Relaxed structures: I41/amd YPO4(100) on F-43m NbRuSb(110)

2 cells of YPO4(100) on 3 of NbRuSb(110), with [001] along [001]; the film is strained by +2.1% and −4.9% in the plane and +0.1% along its normal. The learned potential PET-MAD placed the film on the substrate, for up to three pairs of terminations. DFT then relaxed up to 6 Å on each side of the interface, with the rest of the substrate held and the rest of the film rigid, and the same atoms of each slab alone.

The interface (33 Nb, 96 O, 24 P, 33 Ru, 33 Sb and 24 Y atoms), relaxed in r2SCAN+rVV10:
243
Lattice="0 6.1499 0 -13.0459 0 0 0 0 57.6" pbc="T T F"
Sb -8.699 3.187 7.15
Sb -4.35 3.187 7.15
Sb -0.001 3.187 7.15
Nb -8.697 0.055 7.437
Nb -4.349 0.055 7.437
Nb 0 0.055 7.437
Ru -10.868 1.536 7.46
Ru -6.52 1.536 7.46
Ru -2.171 1.536 7.46
Nb -10.871 3.064 9.406
Nb -6.523 3.064 9.406
Nb -2.174 3.064 9.406
Ru -8.697 4.665 9.465
Ru -4.349 4.665 9.465
Ru 0 4.665 9.465
Sb -10.871 6.14 9.531
Sb -6.523 6.14 9.531
Sb -2.174 6.14 9.531
Sb -8.697 3.084 11.624
Sb -4.349 3.084 11.624
Sb 0 3.084 11.624
Nb -8.697 0.014 11.668
Nb -4.348 0.014 11.668
Nb 0 0.014 11.668
Ru -10.873 1.543 11.667
Ru -6.524 1.543 11.667
Ru -2.175 1.543 11.667
Sb -10.872 0 13.815
Sb -6.523 0 13.815
Sb -2.174 0 13.815
Nb -10.872 3.075 13.815
Nb -6.523 3.075 13.815
Nb -2.174 3.075 13.815
Ru -8.697 4.612 13.815
Ru -4.349 4.612 13.815
Ru 0 4.612 13.815
Nb -8.697 0 15.989
Nb -4.349 0 15.989
Nb 0 0 15.989
Ru -10.872 1.538 15.989
Ru -6.523 1.538 15.989
Ru -2.174 1.538 15.989
Sb -8.697 3.075 15.989
Sb -4.349 3.075 15.989
Sb 0 3.075 15.989
Sb -10.872 0 18.163
Sb -6.523 0 18.163
Sb -2.174 0 18.163
Nb -10.872 3.075 18.163
Nb -6.523 3.075 18.163
Nb -2.174 3.075 18.163
Ru -8.697 4.612 18.163
Ru -4.349 4.612 18.163
Ru 0 4.612 18.163
Nb -8.697 0 20.338
Nb -4.349 0 20.338
Nb 0 0 20.338
Ru -10.872 1.538 20.338
Ru -6.523 1.538 20.338
Ru -2.174 1.538 20.338
Sb -8.697 3.075 20.338
Sb -4.349 3.075 20.338
Sb 0 3.075 20.338
Sb -10.872 0 22.512
Sb -6.523 0 22.512
Sb -2.174 0 22.512
Nb -10.872 3.075 22.512
Nb -6.523 3.075 22.512
Nb -2.174 3.075 22.512
Ru -8.697 4.612 22.512
Ru -4.349 4.612 22.512
Ru 0 4.612 22.512
Nb -8.706 0 24.674
Nb -4.34 0.003 24.676
Nb -0.002 0.001 24.695
Ru -10.888 1.53 24.683
Ru -6.52 1.544 24.66
Ru -2.163 1.53 24.69
Sb -8.708 3.07 24.679
Sb -4.335 3.078 24.687
Sb -0.004 3.095 24.718
Ru -8.698 4.642 26.829
Sb -10.892 6.103 26.822
Sb -6.522 6.111 26.775
Sb -2.159 6.103 26.831
Nb -10.861 3.034 26.902
Nb -2.187 3.034 26.924
Nb -6.524 3.056 26.854
Ru -4.349 4.639 26.852
Ru -0.003 4.619 26.942
Ru -6.526 1.587 28.802
Nb -8.683 0.186 28.911
Nb -4.376 0.161 28.927
Ru -10.868 1.549 28.868
Ru -2.178 1.531 28.905
Nb -13.033 0.066 29.076
Sb -4.337 3.222 29.116
Sb -8.712 3.286 29.122
Sb -13.04 3.195 29.199
O -1.459 0.16 30.91
O -11.637 6.078 30.926
O -8.336 0.195 30.988
O -4.901 6.081 30.974
O -10.35 1.792 32.144
O -6.157 1.818 32.143
Y -8.257 2.372 32.147
Y -1.712 2.386 32.07
Y -11.518 3.896 32.05
Y -4.959 3.944 32.137
O -2.851 4.494 32.073
P -11.538 0.821 32.185
P -4.968 0.859 32.206
O -7.074 4.467 32.156
P -8.26 5.431 32.227
P -1.659 5.454 32.179
O -12.683 1.828 32.302
O -3.807 1.847 32.262
O -9.43 4.456 32.31
O -0.533 4.448 32.405
O -1.798 0.313 33.32
O -11.464 5.985 33.345
O -8.206 0.283 33.378
O -5 6.013 33.364
O -8.242 2.927 34.369
O -1.775 2.917 34.361
O -11.495 3.362 34.354
O -5.002 3.357 34.364
O -12.691 1.417 35.545
O -0.571 4.862 35.549
Y -8.262 0.813 35.6
Y -1.737 0.815 35.568
O -10.348 1.416 35.567
O -6.172 1.414 35.567
O -3.831 1.413 35.576
P -11.519 2.413 35.556
P -5.001 2.406 35.569
P -8.255 3.876 35.574
P -1.744 3.867 35.561
O -9.428 4.866 35.573
O -7.084 4.868 35.579
O -2.913 4.867 35.567
Y -11.524 5.463 35.57
Y -4.997 5.472 35.597
O -8.258 2.935 36.783
O -1.735 2.935 36.783
O -11.528 3.341 36.783
O -5.006 3.341 36.783
O -8.269 0.266 37.803
O -1.746 0.266 37.803
O -11.518 6.008 37.804
O -4.995 6.008 37.804
P -11.525 0.802 39.01
P -5.002 0.802 39.01
O -12.697 1.791 39.01
O -10.356 1.796 39.01
O -6.175 1.791 39.01
O -3.833 1.796 39.01
Y -8.264 2.391 39.011
Y -1.741 2.391 39.011
Y -11.524 3.884 39.011
Y -5.001 3.884 39.011
O -9.43 4.479 39.011
O -7.09 4.484 39.01
O -2.907 4.479 39.011
O -0.567 4.484 39.01
P -8.262 5.473 39.01
P -1.739 5.473 39.01
O -8.267 0.266 40.217
O -1.744 0.266 40.217
O -11.519 6.01 40.218
O -4.996 6.01 40.218
O -8.257 2.933 41.238
O -1.734 2.933 41.238
O -11.531 3.341 41.237
O -5.008 3.341 41.237
Y -8.262 0.809 42.445
Y -1.739 0.809 42.445
O -12.692 1.404 42.446
O -10.351 1.409 42.444
O -6.169 1.404 42.446
O -3.828 1.409 42.444
P -11.524 2.398 42.445
P -5.001 2.398 42.445
P -8.264 3.877 42.444
P -1.741 3.877 42.444
O -9.436 4.866 42.444
O -7.095 4.871 42.444
O -2.913 4.866 42.444
O -0.572 4.871 42.444
Y -11.526 5.466 42.445
Y -5.003 5.466 42.445
O -8.258 2.935 43.652
O -1.735 2.935 43.652
O -11.528 3.341 43.651
O -5.006 3.341 43.651
O -8.269 0.266 44.672
O -1.746 0.266 44.672
O -11.518 6.008 44.673
O -4.995 6.008 44.673
P -11.524 0.793 45.883
P -5.002 0.793 45.883
O -12.699 1.78 45.878
O -10.352 1.782 45.883
O -6.176 1.78 45.878
O -3.829 1.782 45.883
Y -8.263 2.413 45.894
Y -1.741 2.413 45.894
Y -11.526 3.862 45.892
Y -5.003 3.862 45.892
O -9.437 4.493 45.886
O -7.09 4.495 45.879
O -2.914 4.493 45.886
O -0.567 4.495 45.879
P -8.264 5.482 45.883
P -1.741 5.482 45.883
O -8.26 0.284 47.088
O -1.737 0.284 47.088
O -11.527 5.991 47.089
O -5.004 5.991 47.089
O -8.257 3.018 48.102
O -1.734 3.018 48.102
O -11.528 3.254 48.101
O -5.005 3.254 48.101
Y -8.261 0.897 49.264
Y -1.738 0.897 49.264
Y -11.523 5.372 49.261
Y -5 5.372 49.261
O -12.674 1.342 49.416
O -10.369 1.343 49.407
O -6.151 1.342 49.416
O -3.846 1.343 49.407
P -11.523 2.384 49.397
P -5 2.384 49.397
P -8.261 3.888 49.398
P -1.738 3.888 49.398
O -9.413 4.93 49.411
O -7.108 4.93 49.415
O -2.89 4.93 49.411
O -0.585 4.93 49.415
O -8.263 2.888 50.514
O -1.74 2.888 50.514
O -11.519 3.383 50.514
O -4.996 3.383 50.514

The strained slab of I41/amd YPO4(100) alone (96 O, 24 P and 24 Y atoms), relaxed in r2SCAN+rVV10:
144
Lattice="0 6.1499 0 -13.0459 0 0 0 0 33.6" pbc="T T F"
O -8.291 0.155 7.011
O -1.768 0.155 7.011
O -11.554 5.806 7.011
O -5.031 5.806 7.011
P -11.553 0.658 8.129
P -5.031 0.658 8.129
O -12.707 1.699 8.112
O -10.4 1.699 8.11
O -6.184 1.699 8.112
O -3.877 1.699 8.11
O -9.445 4.262 8.11
O -7.139 4.262 8.114
O -2.922 4.262 8.11
O -0.616 4.262 8.114
P -8.292 5.303 8.13
P -1.769 5.303 8.129
Y -8.292 2.142 8.265
Y -1.769 2.142 8.265
Y -11.553 3.819 8.264
Y -5.03 3.819 8.264
O -8.295 0.019 9.428
O -1.772 0.019 9.428
O -11.552 5.943 9.427
O -5.029 5.943 9.427
O -8.294 2.759 10.437
O -1.771 2.759 10.437
O -11.555 3.203 10.437
O -5.032 3.203 10.437
Y -8.294 0.629 11.639
Y -1.771 0.629 11.639
O -12.731 1.263 11.642
O -10.379 1.266 11.645
O -6.208 1.263 11.642
O -3.856 1.266 11.645
P -11.556 2.252 11.645
P -5.033 2.252 11.645
P -8.293 3.711 11.645
P -1.77 3.711 11.645
O -9.47 4.696 11.645
O -7.117 4.699 11.642
O -2.947 4.696 11.645
O -0.595 4.699 11.642
Y -11.555 5.333 11.639
Y -5.032 5.333 11.639
O -8.289 2.778 12.856
O -1.766 2.778 12.856
O -11.56 3.185 12.855
O -5.037 3.185 12.855
O -8.3 0.109 13.876
O -1.778 0.109 13.876
O -11.55 5.851 13.876
O -5.027 5.851 13.876
P -11.556 0.646 15.083
P -5.033 0.646 15.083
O -12.729 1.635 15.082
O -10.388 1.639 15.082
O -6.206 1.635 15.082
O -3.865 1.639 15.082
Y -8.296 2.235 15.083
Y -1.773 2.235 15.083
Y -11.555 3.727 15.083
Y -5.032 3.727 15.083
O -9.461 4.322 15.084
O -7.121 4.328 15.082
O -2.938 4.322 15.084
O -0.598 4.328 15.082
P -8.293 5.317 15.083
P -1.77 5.317 15.083
O -8.298 0.11 16.29
O -1.775 0.11 16.29
O -11.55 5.853 16.29
O -5.027 5.853 16.29
O -8.288 2.777 17.311
O -1.765 2.777 17.311
O -11.562 3.184 17.31
O -5.039 3.184 17.31
Y -8.293 0.652 18.518
Y -1.77 0.652 18.518
O -12.723 1.247 18.518
O -6.2 1.247 18.518
O -10.382 1.253 18.517
O -3.859 1.253 18.517
P -11.555 2.242 18.517
P -5.032 2.242 18.517
P -8.295 3.721 18.517
P -1.772 3.721 18.517
O -9.467 4.71 18.517
O -7.126 4.714 18.517
O -2.944 4.71 18.517
O -0.603 4.714 18.517
Y -11.557 5.309 18.518
Y -5.034 5.309 18.518
O -8.289 2.778 19.725
O -1.766 2.778 19.725
O -11.56 3.185 19.724
O -5.037 3.185 19.724
O -8.3 0.109 20.745
O -1.778 0.109 20.745
O -11.55 5.851 20.745
O -5.027 5.851 20.745
P -11.556 0.636 21.956
P -5.033 0.636 21.956
O -12.73 1.623 21.951
O -10.383 1.626 21.956
O -6.207 1.623 21.951
O -3.86 1.626 21.956
Y -8.295 2.257 21.966
Y -1.772 2.257 21.966
Y -11.557 3.705 21.964
Y -5.034 3.705 21.964
O -9.468 4.337 21.958
O -7.121 4.338 21.951
O -2.945 4.337 21.958
O -0.598 4.338 21.951
P -8.295 5.326 21.956
P -1.772 5.326 21.956
O -8.291 0.128 23.16
O -1.768 0.128 23.16
O -11.559 5.835 23.161
O -5.036 5.835 23.161
O -8.289 2.862 24.174
O -1.766 2.862 24.174
O -11.559 3.097 24.174
O -5.036 3.097 24.174
Y -8.292 0.74 25.336
Y -1.769 0.74 25.336
Y -11.554 5.216 25.334
Y -5.031 5.216 25.334
O -12.705 1.185 25.489
O -10.401 1.187 25.479
O -6.182 1.185 25.489
O -3.878 1.187 25.479
P -11.554 2.227 25.469
P -5.031 2.227 25.469
P -8.292 3.732 25.471
P -1.77 3.732 25.471
O -9.444 4.773 25.483
O -7.14 4.773 25.488
O -2.922 4.773 25.483
O -0.617 4.773 25.488
O -8.294 2.731 26.587
O -1.771 2.731 26.587
O -11.55 3.227 26.587
O -5.027 3.227 26.587
